Relaxed surfaces of La6In2O (Fm-3m)

Miller indices refer to the conventional cell with roughly a = 10.3 Å. A slab's termination, or an adsorbate's site, needn't be the most stable one. Unless it was free, the lattice is the bulk crystal's, which may come from another functional.

A (111) slab (8 In, 24 La and 4 O atoms), relaxed in r2SCAN:
36
Lattice="7.2614 0 0 0.0011 12.5777 0 0 0 27.4985" pbc="T T F"
O 7.257 12.572 8.386
La 1.836 11.537 9.135
La 7.251 2.125 9.212
La 5.407 11.542 9.169
La 1.909 5.249 9.26
La 5.288 5.269 9.251
La 3.643 8.154 9.271
In 0.001 8.364 9.445
In 3.619 2.104 9.537
La 7.23 6.316 12.145
In 0.004 0.03 12.232
In 3.616 6.259 12.228
La 1.764 9.411 12.195
La 5.446 9.392 12.167
La 1.853 3.139 12.325
La 5.417 3.129 12.319
La 3.636 0.024 12.369
O 7.256 8.354 13.707
O 3.638 2.127 13.792
La 7.258 10.457 15.13
La 1.779 7.342 15.174
La 5.477 7.352 15.18
La 1.868 1.071 15.303
La 5.447 1.089 15.331
In 0.016 4.222 15.271
In 3.629 10.451 15.266
La 3.663 4.165 15.354
In 0.013 8.377 17.961
In 3.631 2.117 18.053
La 7.25 2.327 18.228
La 1.723 5.232 18.239
La 5.605 5.212 18.248
La 3.643 8.356 18.287
La 5.488 11.517 18.33
La 1.798 11.522 18.364
O 3.638 10.486 19.113

A (111) slab (4 In, 12 La and 2 O atoms), relaxed in r2SCAN:
18
Lattice="7.2619 0 0 -3.631 6.2884 0 0 0 24.5341" pbc="T T F"
La 1.803 1.049 7.817
La 5.459 1.049 7.817
La 3.631 4.218 7.811
In 0 4.198 7.993
O 0 0.003 9.251
In 3.631 2.104 10.689
La 0 2.068 10.759
La -1.84 5.267 10.754
La 1.84 5.267 10.754
La 3.631 0.028 13.775
La 1.84 3.118 13.78
La 5.422 3.118 13.78
In 3.631 6.281 13.845
O 3.631 2.093 15.283
In 0 4.187 16.541
La 1.828 1.047 16.717
La 5.434 1.047 16.717
La 3.631 4.167 16.724

A (111) slab with O beyond the crystal's formula (4 In, 12 La and 3 O atoms), relaxed in r2SCAN:
19
Lattice="7.2619 0 0 -3.631 6.2884 0 0 0 27.4985" pbc="T T F"
O 3.631 6.248 8.29
La 0 2.059 9.066
La -1.832 5.221 9.179
La 1.832 5.221 9.179
In 3.631 2.09 9.469
In 3.631 6.282 12.222
La 3.631 0.018 12.272
La 1.824 3.122 12.275
La 5.438 3.122 12.275
O 3.631 2.097 13.749
La 1.824 1.072 15.224
La 5.438 1.072 15.224
La 3.631 4.175 15.227
In 0 4.2 15.276
In 3.631 2.103 18.029
La -1.799 5.261 18.32
La 1.799 5.261 18.32
La 0 2.134 18.432
O 0 4.234 19.208

A (111) slab with La4O beyond the crystal's formula (4 In, 16 La and 3 O atoms), relaxed in r2SCAN:
23
Lattice="7.2619 0 0 -3.631 6.2884 0 0 0 30.4227" pbc="T T F"
La 5.009 2.747 8.09
La 1.491 0.795 8.196
O -0.687 1.249 8.599
La 2.177 5.576 10.044
In 3.568 2.078 10.879
La -0.002 2.27 10.984
La -1.762 5.153 10.963
La 3.726 0.014 13.65
La 1.937 3.229 13.644
In 0.027 0.035 13.69
La -1.802 3.158 13.944
O 3.631 2.097 15.211
La 1.802 1.035 16.479
In -0.027 4.158 16.733
La 5.324 0.964 16.779
La 3.536 4.179 16.773
La 0.002 1.923 19.439
In 3.694 2.116 19.543
La -1.869 5.328 19.46
La 1.454 4.906 20.379
O 0.687 2.944 21.824
La -1.491 3.398 22.227
La 2.253 1.446 22.332

A (111) slab with O beyond the crystal's formula (10 In, 30 La and 6 O atoms), relaxed in r2SCAN:
46
Lattice="7.2614 0 0 0.0011 12.5777 0 0 0 30.4634" pbc="T T F"
La 7.252 10.754 8.065
In 3.609 11.362 8.123
La 1.716 1.431 8.166
La 5.502 1.424 8.16
O 7.241 0.234 9.382
O 3.605 6.278 9.689
La 3.579 8.513 10.143
La 1.808 5.177 10.444
La 5.47 5.248 10.368
In 7.236 8.432 10.747
In 3.628 2.193 10.926
La 5.516 11.604 10.95
La 1.72 11.614 10.951
La 7.249 2.021 11.244
In 3.628 6.281 13.619
La 1.844 9.337 13.617
La 5.376 9.32 13.624
La 0.024 6.267 13.664
La 5.343 3.236 13.821
In 7.258 0.004 13.941
La 3.634 0.118 13.875
La 1.905 3.216 13.882
O 7.223 8.393 15.049
O 3.67 2.088 15.414
In 3.636 10.477 16.523
La 5.55 7.245 16.642
La 1.727 7.265 16.581
La 7.26 10.363 16.589
La 1.788 1.144 16.846
La 5.518 1.161 16.84
In 0.005 4.2 16.845
La 3.608 4.214 16.799
La 3.645 8.46 19.22
In 0.004 8.288 19.538
La 1.914 11.445 19.512
La 5.379 11.455 19.514
In 3.658 2.049 19.716
La 1.824 5.304 20.019
La 5.424 5.233 20.096
La 0.053 1.968 20.32
O 0.027 4.203 20.775
O 3.653 10.247 21.081
La 1.917 9.05 22.297
La 5.392 9.057 22.304
In 0.024 11.697 22.34
La 3.642 12.305 22.399

A (111) slab with La6O2 beyond the crystal's formula (8 In, 30 La and 6 O atoms), relaxed in r2SCAN:
44
Lattice="7.2614 0 0 0.0011 12.5777 0 0 0 30.4353" pbc="T T F"
La 1.408 10.882 8.042
La 5.427 8.756 8.358
La 4.748 12.541 8.512
O 0.392 9.043 8.787
O 4.096 1.909 9.673
La 4.068 4.312 10.052
La 1.353 7.608 10.427
La 1.98 1.315 10.585
In 0.254 4.398 10.649
In 3.374 10.455 10.774
La 6.772 10.507 11.059
La 5.852 1.696 11.408
La 5.285 6.977 11.457
La 1.82 5.123 13.459
La 5.161 11.47 13.578
In 3.521 2.119 13.68
La 5.459 5.052 13.725
La 1.701 11.53 13.678
In 7.24 8.359 13.836
La 3.551 8.454 13.768
La 0.055 1.91 14.053
O 0.174 4.234 15.134
O 3.46 10.439 15.302
La 3.578 0.186 16.382
In 3.655 6.314 16.599
La 0.083 6.219 16.667
La 5.435 9.621 16.71
La 1.932 3.143 16.757
In 0.113 12.554 16.756
La 5.734 3.204 16.857
La 1.813 9.55 16.976
La 5.042 0.4 19.028
La 5.61 7.696 18.978
La 4.122 4.166 19.376
In 0.259 4.218 19.661
In 3.379 10.275 19.786
La 1.652 0.781 19.851
La 2.28 7.065 20.008
La 6.827 10.361 20.383
O 6.798 0.187 20.763
O 3.242 5.63 21.649
La 6.147 2.133 21.924
La 5.468 5.917 22.077
La 2.225 3.791 22.393
